Relaxed structures: Cu2SiSSe2

In Cu2SiSSe2, a fraction x of the Cu atoms was replaced by Ag. Every composition used one cell of 12 atoms with 4 of these sites, and the atoms and the lattice relaxed.

Cu2SiSSe2 (Cmc21), relaxed in PBEsol (Quantum ESPRESSO):
{"group": "Cmc2_1", "cell": {"a": 11.328, "b": 6.517, "c": 6.184}, "sites": [["Cu", "8b", 0.1506, 0.1745, 0.4985], ["S", "4a", 0, 0.3463, 0.3517], ["Se", "8b", 0.1656, 0.1736, 0.8796], ["Si", "4a", 0, 0.3382, 0.9839]]}

Cu3AgSi2S2Se4 (P1), relaxed in PBEsol (Quantum ESPRESSO):
12
Lattice="5.7418 -3.319 0.0021 5.7408 3.3174 0.0155 0.0096 0.0127 6.2515" pbc="T T T"
Cu 4.037 -2.177 0.024
Ag 7.446 -2.217 0.042
S 5.734 1.023 2.176
Se 3.853 -2.142 2.364
Se 7.646 -2.146 2.585
Si 5.726 -1.038 3.025
Cu 7.462 2.127 3.092
Cu 4.071 2.215 3.106
S 5.593 -0.923 5.278
Se 7.684 2.007 5.458
Se 3.948 2.247 5.48
Si 5.756 1.093 6.133

Cu3AgSi2S2Se4 (P1), relaxed in r2SCAN (VASP):
12
Lattice="5.8066 -3.3551 0.0001 5.8046 3.3516 0.0208 0.0114 0.0196 6.2843" pbc="T T T"
Ag 7.553 -2.274 0.023
Cu 4.079 -2.211 0.032
S 5.795 1.019 2.18
Se 3.92 -2.131 2.389
Se 7.699 -2.129 2.607
Si 5.785 -1.033 3.048
Cu 7.539 2.176 3.098
Cu 4.117 2.256 3.127
S 5.644 -0.915 5.302
Se 7.75 1.986 5.491
Se 4.035 2.264 5.524
Si 5.823 1.093 6.164

CuAgSiSSe2 (P21), relaxed in PBEsol (Quantum ESPRESSO):
{"group": "P2_1", "cell": {"a": 6.735, "b": 6.302, "c": 6.739, "beta": 119.7}, "sites": [["Ag", "2a", 0.0134, 0.0011, 0.3045], ["Cu", "2a", 0.3256, 0.0024, 0.0323], ["S", "2a", 0.3725, 0.1606, 0.3484], ["Se", "2a", 0.0089, 0.5928, 0.3205], ["Se", "2a", 0.3711, 0.6304, 0.0346], ["Si", "2a", 0.3441, 0.5209, 0.3385]]}

CuAgSiSSe2 (P21), relaxed in r2SCAN (VASP):
{"group": "P2_1", "cell": {"a": 6.828, "b": 6.324, "c": 6.829, "beta": 119.76}, "sites": [["Ag", "2a", 0.0057, 0.0061, 0.3048], ["Cu", "2a", 0.3232, 0.0019, 0.0317], ["S", "2a", 0.376, 0.1608, 0.3504], ["Se", "2a", 0.0161, 0.591, 0.3178], ["Se", "2a", 0.3775, 0.6285, 0.044], ["Si", "2a", 0.3474, 0.5198, 0.3403]]}

CuAg3Si2S2Se4 (P1), relaxed in PBEsol (Quantum ESPRESSO):
12
Lattice="5.87 -3.4627 -0.0426 5.8702 3.4634 -0.0012 -0.0236 0.0393 6.3693" pbc="T T T"
Ag 7.485 -2.423 0.024
Ag 4.227 -2.342 0.001
S 6.027 0.98 2.101
Se 3.878 -2.001 2.52
Se 7.689 -2.268 2.56
Si 5.851 -1.037 3.014
Cu 7.489 2.319 3.143
Ag 4.203 2.385 3.118
S 5.878 -0.845 5.262
Se 7.744 2.171 5.498
Se 3.95 2.162 5.701
Si 5.875 1.147 6.18

CuAg3Si2S2Se4 (P1), relaxed in r2SCAN (VASP):
12
Lattice="5.9672 -3.522 -0.0694 5.9612 3.512 0.0077 -0.0337 0.0727 6.3739" pbc="T T T"
Ag 4.296 -2.481 -0.007
Ag 7.642 -2.52 -0.007
S 6.139 0.994 2.1
Se 3.96 -1.917 2.514
Se 7.754 -2.251 2.564
Si 5.94 -1.006 3.027
Ag 4.231 2.513 3.042
Cu 7.578 2.401 3.15
S 5.967 -0.832 5.272
Se 7.834 2.175 5.519
Se 4.052 2.158 5.685
Si 5.969 1.157 6.184
